Relaxed crystal structures

Co5Ir2 (C2/m), relaxed in r2SCAN:
{"group": "C2/m", "cell": {"a": 8.148, "b": 3.639, "c": 5.798, "beta": 98.09}, "sites": [["Co", "2a", 0, 0, 0], ["Co", "4i", 0.1444, 0, 0.4261], ["Co", "4i", 0.2852, 0, 0.8583], ["Ir", "4i", 0.4267, 0, 0.2807]]}

Mn6Co5Ga (P3m1), relaxed in r2SCAN:
{"group": "P3m1", "cell": {"a": 4.068, "c": 10.005}, "sites": [["Ga", "1a", 0, 0, 0], ["Co", "1b", "1/3", "2/3", 0.0864], ["Mn", "1c", "2/3", "1/3", 0.1612], ["Co", "1a", 0, 0, 0.255], ["Mn", "1b", "1/3", "2/3", 0.3281], ["Mn", "1c", "2/3", "1/3", 0.4185], ["Mn", "1a", 0, 0, 0.5096], ["Co", "1b", "1/3", "2/3", 0.584], ["Mn", "1c", "2/3", "1/3", 0.6743], ["Co", "1a", 0, 0, 0.7504], ["Mn", "1b", "1/3", "2/3", 0.835], ["Co", "1c", "2/3", "1/3", 0.9158]]}
